Relaxed crystal structures

TlInS2 (P63/mmc), relaxed in r2SCAN+rVV10:
{"group": "P6_3/mmc", "cell": {"a": 3.843, "c": 29.721}, "sites": [["Tl", "2a", 0, 0, 0], ["Tl", "2c", "1/3", "2/3", 0.25], ["In", "4f", "1/3", "2/3", 0.6251], ["S", "4f", "1/3", "2/3", 0.0766], ["S", "4e", 0, 0, 0.1736]]}

TlInSeS (P63/mmc), relaxed in r2SCAN+rVV10:
{"group": "P6_3/mmc", "cell": {"a": 3.927, "c": 30.161}, "sites": [["Tl", "2a", 0, 0, 0], ["Tl", "2c", "1/3", "2/3", 0.25], ["In", "4f", "1/3", "2/3", 0.621], ["S", "4f", "1/3", "2/3", 0.0742], ["Se", "4e", 0, 0, 0.1725]]}

Tl2In2SeS3 (P-3m1), relaxed in r2SCAN+rVV10:
{"group": "P-3m1", "cell": {"a": 3.884, "c": 29.954}, "sites": [["Tl", "1a", 0, 0, 0], ["Tl", "1b", 0, 0, 0.5], ["Tl", "2d", "1/3", "2/3", 0.2541], ["In", "2d", "1/3", "2/3", 0.8689], ["In", "2d", "1/3", "2/3", 0.623], ["Se", "2d", "1/3", "2/3", 0.0788], ["S", "2c", 0, 0, 0.1789], ["S", "2c", 0, 0, 0.3294], ["S", "2d", "1/3", "2/3", 0.4246]]}
